Relaxed structures: GaSb/Hg0.4375Mg0.5625Se on GaSb(110)

Each layer is strained to the substrate's lattice, and an alloy is one quasirandom cell.

A superlattice of the two layers (Ga32Hg14Mg18Sb32Se32), relaxed in r2SCAN:
128
Lattice="8.6394 0 0 0 12.218 0 0 0 34.0943" pbc="T T T"
Sb 2.159 4.693 1.011
Sb 6.479 4.671 1.015
Sb 6.48 10.776 1.007
Ga 4.382 0.137 1.104
Ga 8.578 0.138 1.102
Ga 4.327 6.194 1.078
Ga 8.631 6.193 1.08
Sb 2.16 10.925 1.202
Sb 4.324 1.748 3.207
Sb 8.633 1.749 3.207
Ga 2.16 3.284 3.221
Ga 6.478 3.288 3.242
Sb 4.331 7.828 3.179
Sb 8.626 7.828 3.177
Ga 6.478 9.384 3.237
Ga 2.159 9.332 3.298
Ga 0 6.309 5.347
Ga -0.001 0.194 5.353
Ga 4.319 0.193 5.351
Sb 2.159 4.78 5.399
Sb 6.478 4.787 5.411
Ga 4.318 6.311 5.353
Sb 2.159 10.882 5.431
Sb 6.478 10.886 5.405
Sb 4.317 1.727 7.514
Sb 8.638 1.728 7.517
Sb 4.317 7.83 7.53
Sb 8.638 7.835 7.515
Ga 2.158 3.256 7.559
Ga 6.476 3.255 7.564
Ga 2.159 9.358 7.587
Ga 6.476 9.359 7.565
Ga 4.32 0.2 9.667
Ga 8.637 0.202 9.672
Sb 2.158 4.78 9.725
Sb 6.479 4.778 9.731
Ga 4.32 6.308 9.695
Ga 8.637 6.306 9.668
Sb 2.158 10.895 9.737
Sb 6.479 10.891 9.724
Sb 4.318 1.734 11.82
Sb 8.636 1.724 11.836
Sb 8.636 7.84 11.822
Ga 2.156 3.256 11.895
Ga 6.479 3.257 11.904
Sb 4.318 7.844 11.852
Ga 2.157 9.367 11.901
Ga 6.477 9.371 11.898
Ga 4.317 0.197 13.955
Ga 8.638 0.194 13.985
Sb 2.171 4.807 14.05
Ga 8.639 6.311 13.967
Ga 4.318 6.364 14.033
Sb 6.466 4.808 14.061
Sb 2.163 10.888 14.076
Sb 6.471 10.89 14.077
Sb 4.313 1.727 16.093
Sb 0.001 1.752 16.107
Sb 8.637 7.874 16.079
Ga 2.168 3.245 16.198
Ga 6.466 3.231 16.2
Ga 2.221 9.3 16.212
Ga 6.414 9.293 16.211
Sb 4.316 7.716 16.283
Hg 8.615 6.143 18.135
Hg 4.334 0.013 18.177
Hg 8.631 0.01 18.167
Se 2.17 4.447 18.336
Se 6.481 10.535 18.329
Se 2.162 10.563 18.316
Se 6.454 4.406 18.369
Mg 4.325 5.884 18.428
Hg 2.153 8.904 20.429
Hg 2.173 2.779 20.511
Mg 6.501 2.852 20.473
Se 4.324 7.331 20.531
Hg 6.492 8.921 20.485
Se 4.42 1.343 20.551
Se 8.57 1.336 20.554
Se 0 7.353 20.562
Se 6.48 4.392 22.544
Se 2.169 10.62 22.512
Se 2.171 4.455 22.641
Mg 8.631 5.821 22.607
Mg 4.34 5.851 22.623
Se 6.478 10.561 22.631
Mg 4.34 12.003 22.58
Mg 8.627 11.999 22.589
Se 4.319 1.41 24.577
Se 8.633 1.421 24.584
Mg 2.16 2.823 24.624
Mg 6.472 2.842 24.605
Se 8.571 7.439 24.599
Hg 2.178 8.91 24.576
Mg 6.47 8.933 24.615
Se 4.402 7.393 24.677
Se 6.381 4.309 26.717
Se 2.222 4.379 26.669
Hg 8.601 5.836 26.744
Se 2.165 10.5 26.736
Se 6.483 10.45 26.685
Hg 4.337 12.06 26.748
Hg 8.631 12.058 26.749
Mg 4.325 5.882 26.754
Hg 2.183 2.845 28.844
Mg 6.482 2.881 28.833
Hg 6.467 8.917 28.849
Se 8.571 1.375 28.949
Se 4.32 7.302 28.893
Hg 2.171 8.902 28.868
Se 4.412 1.351 28.962
Se 8.637 7.347 28.953
Se 6.479 4.404 30.91
Se 2.161 10.618 30.917
Se 2.165 4.446 31.016
Mg 8.635 5.836 31.024
Mg 4.328 5.852 31.011
Se 6.481 10.56 30.985
Mg 4.325 11.975 30.972
Mg 8.637 11.982 30.954
Se 4.326 1.392 33.029
Se 8.634 1.389 33.023
Mg 2.16 2.839 32.995
Mg 6.481 2.864 32.956
Se 4.345 7.48 33.031
Se 8.616 7.476 33.035
Mg 6.482 8.936 32.965
Hg 2.155 9.172 33.251
